Relaxed crystal structures

MnCuSi2P4 (I-4), relaxed in r2SCAN:
{"group": "I-4", "cell": {"a": 5.377, "c": 10.282}, "sites": [["Cu", "2a", 0, 0, 0], ["Mn", "2c", 0, 0.5, 0.25], ["Si", "2b", 0, 0, 0.5], ["Si", "2d", 0, 0.5, 0.75], ["P", "8g", 0.2617, 0.2413, 0.121]]}

Re2MnCuSi5 (Imm2), relaxed in r2SCAN:
{"group": "Imm2", "cell": {"a": 9.245, "b": 3.088, "c": 7.744}, "sites": [["Mn", "2a", 0, 0, 0], ["Re", "4c", 0.321, 0, 0.0303], ["Cu", "2a", 0, 0, 0.3421], ["Si", "2a", 0, 0, 0.674], ["Si", "4c", 0.3353, 0, 0.3546], ["Si", "4c", 0.3498, 0, 0.6878]]}

ReMn2CuSi5 (Imm2), relaxed in r2SCAN:
{"group": "Imm2", "cell": {"a": 9.22, "b": 3.035, "c": 7.591}, "sites": [["Re", "2a", 0, 0, 0], ["Mn", "4c", 0.3185, 0, 0.0282], ["Cu", "2a", 0, 0, 0.3546], ["Si", "2a", 0, 0, 0.661], ["Si", "4c", 0.3245, 0, 0.3475], ["Si", "4c", 0.3432, 0, 0.6886]]}

ReMn2CuSi5 (Cm), no spin, relaxed in r2SCAN:
{"group": "Cm", "cell": {"a": 11.86, "b": 3.031, "c": 7.644, "beta": 129.74}, "sites": [["Mn", "2a", 0, 0, 0], ["Re", "2a", 0.3219, 0, 0.35], ["Mn", "2a", 0.6829, 0, 0.716], ["Cu", "2a", 0.0098, 0, 0.3583], ["Si", "2a", 0.0066, 0, 0.676], ["Si", "2a", 0.3298, 0, 0.6877], ["Si", "2a", 0.6657, 0, 0.0138], ["Si", "2a", 0.3486, 0, 0.0328], ["Si", "2a", 0.6505, 0, 0.3381]]}

MnOs8Cu (P-3m1), relaxed in r2SCAN:
{"group": "P-3m1", "cell": {"a": 2.734, "c": 42.822}, "sites": [["Cu", "2d", "1/3", "2/3", 0.023], ["Mn", "2d", "2/3", "1/3", 0.0721], ["Os", "2d", "1/3", "2/3", 0.1222], ["Os", "2d", "2/3", "1/3", 0.1722], ["Os", "2d", "1/3", "2/3", 0.2223], ["Os", "2d", "2/3", "1/3", 0.2731], ["Os", "2d", "1/3", "2/3", 0.3235], ["Os", "2d", "2/3", "1/3", 0.3739], ["Os", "2d", "1/3", "2/3", 0.4243], ["Os", "2d", "2/3", "1/3", 0.4748]]}

Re7Mn2Cu (P-6m2), relaxed in r2SCAN:
{"group": "P-6m2", "cell": {"a": 2.749, "c": 22.057}, "sites": [["Cu", "1a", 0, 0, 0], ["Mn", "2h", "1/3", "2/3", 0.0958], ["Re", "2g", 0, 0, 0.1975], ["Re", "2h", "1/3", "2/3", 0.296], ["Re", "2g", 0, 0, 0.399], ["Re", "1d", "1/3", "2/3", 0.5]]}

Cr3Mn2Cu2Al3Si8 (P4/mmm), relaxed in r2SCAN:
{"group": "P4/mmm", "cell": {"a": 3.009, "c": 23.564}, "sites": [["Al", "1a", 0, 0, 0], ["Cu", "2h", 0.5, 0.5, 0.0625], ["Al", "2g", 0, 0, 0.1237], ["Mn", "2h", 0.5, 0.5, 0.1855], ["Si", "2g", 0, 0, 0.2307], ["Si", "2h", 0.5, 0.5, 0.2879], ["Cr", "2g", 0, 0, 0.3404], ["Si", "2h", 0.5, 0.5, 0.3918], ["Si", "2g", 0, 0, 0.4481], ["Cr", "1d", 0.5, 0.5, 0.5]]}

CrMn4Cu2Al5Si6 (P4mm), relaxed in r2SCAN:
{"group": "P4mm", "cell": {"a": 2.988, "c": 24.101}, "sites": [["Al", "1a", 0, 0, 0], ["Cu", "1b", 0.5, 0.5, 0.0617], ["Al", "1a", 0, 0, 0.1221], ["Mn", "1b", 0.5, 0.5, 0.1825], ["Si", "1a", 0, 0, 0.2269], ["Si", "1b", 0.5, 0.5, 0.2833], ["Cr", "1a", 0, 0, 0.3346], ["Si", "1b", 0.5, 0.5, 0.3853], ["Si", "1a", 0, 0, 0.4413], ["Mn", "1b", 0.5, 0.5, 0.4871], ["Al", "1a", 0, 0, 0.5454], ["Al", "1b", 0.5, 0.5, 0.6126], ["Mn", "1a", 0, 0, 0.6701], ["Si", "1b", 0.5, 0.5, 0.7164], ["Si", "1a", 0, 0, 0.7729], ["Mn", "1b", 0.5, 0.5, 0.8176], ["Al", "1a", 0, 0, 0.8776], ["Cu", "1b", 0.5, 0.5, 0.9384]]}

Cr2Mn6Cu3Al8Si10 (I4/mmm), relaxed in r2SCAN:
{"group": "I4/mmm", "cell": {"a": 3.002, "c": 77.073}, "sites": [["Cu", "2a", 0, 0, 0], ["Al", "4e", 0, 0, 0.4813], ["Cu", "4e", 0, 0, 0.0371], ["Al", "4e", 0, 0, 0.4439], ["Mn", "4e", 0, 0, 0.0749], ["Si", "4e", 0, 0, 0.4112], ["Si", "4e", 0, 0, 0.1063], ["Cr", "4e", 0, 0, 0.3777], ["Si", "4e", 0, 0, 0.1381], ["Si", "4e", 0, 0, 0.3445], ["Mn", "4e", 0, 0, 0.1699], ["Al", "4e", 0, 0, 0.3121], ["Al", "4e", 0, 0, 0.2088], ["Mn", "4e", 0, 0, 0.2731], ["Si", "4e", 0, 0, 0.2412]]}

CrMn4Cu2Al5Si6 (R-3m), relaxed in r2SCAN:
{"group": "R-3m", "cell": {"a": 3.991, "c": 55.809}, "sites": [["Cr", "3a", 0, 0, 0], ["Si", "6c", 0, 0, 0.6885], ["Si", "6c", 0, 0, 0.0439], ["Mn", "6c", 0, 0, 0.7319], ["Si", "6c", 0, 0, 0.4183], ["Mn", "6c", 0, 0, 0.087], ["Al", "6c", 0, 0, 0.776], ["Al", "6c", 0, 0, 0.1338], ["Cu", "6c", 0, 0, 0.82], ["Al", "3b", 0, 0, 0.5]]}
